Relaxed point defects in GaSi3C3N (Pm)

Each is one defect in a periodic cell, named by the atoms that it adds and removes. Nearby atoms may have rearranged, and its site needn't be the most stable one. Unless it was free, the lattice is the bulk crystal's, which may come from another functional.

One interstitial Br atom (BrC24Ga8N8Si24, net moment 1 μB), relaxed in r2SCAN with the lattice free:
65
Lattice="-5.1744 -6.2114 -5.4024 5.1737 -6.2111 5.4023 -5.2144 -6.2113 5.395" pbc="T T T"
Ga -5.17 -6.215 -5.376
Si -5.219 -7.805 -2.74
C -3.324 -7.824 -2.718
C -3.323 -4.604 -2.718
C -5.904 -9.307 -1.856
Si -2.78 -6.214 -1.943
Si -2.616 -9.33 -1.771
Ga -5.176 -12.426 0.012
C -3.135 -12.426 0.044
Ga -5.17 -9.378 -0.004
C -3.18 -9.37 0.037
Ga 0.01 -9.257 0.047
Ga -1.191 -6.217 -0.032
Ga 0.01 -3.173 0.047
C -8.331 -12.426 0.061
C -3.195 -6.215 0.072
Si -7.77 -10.86 0.94
N -5.937 -10.882 1.032
Si -2.587 -10.887 0.951
N -0.751 -10.854 1.013
Si -2.75 -7.891 1.05
Si -2.749 -4.539 1.049
N -0.75 -1.575 1.013
N -5.767 -7.905 1.139
N -0.975 -7.899 1.137
N -0.975 -4.53 1.138
Si -5.291 -13.956 2.724
C -3.306 -13.953 2.738
Si -5.291 -10.895 2.724
C -3.306 -10.899 2.738
Si -0.045 -10.835 2.662
Si -0.097 -7.773 2.706
C 1.903 -7.764 2.702
Si -0.097 -4.656 2.705
C 1.904 -4.665 2.702
Si -5.232 -7.802 2.808
C -3.343 -7.786 2.812
C -3.343 -4.643 2.811
C -6.134 -12.426 3.373
C -0.572 -12.426 3.382
Si -2.45 -12.426 3.549
C -0.729 -9.334 3.546
C -0.725 -6.214 3.535
C -5.925 -15.495 3.581
Si -2.629 -15.502 3.65
C -5.924 -9.357 3.582
Si 2.558 -9.31 3.632
Si -2.632 -6.214 3.648
Si 2.558 -6.214 3.619
Si -2.628 -9.349 3.65
C -2.181 -12.426 5.415
Ga -0.083 -12.426 5.413
Ga 0.005 -9.262 5.399
C 1.994 -9.27 5.439
C -3.129 -15.496 5.466
C -3.128 -9.355 5.467
Br -4.258 -12.421 5.554
Si -2.595 -7.78 6.342
Si -2.39 -14.024 6.392
Si -2.39 -10.827 6.393
N -0.763 -7.757 6.434
Si 2.588 -7.753 6.353
N -0.593 -10.735 6.541
Si -0.058 -10.838 8.21
C -0.751 -12.426 8.943
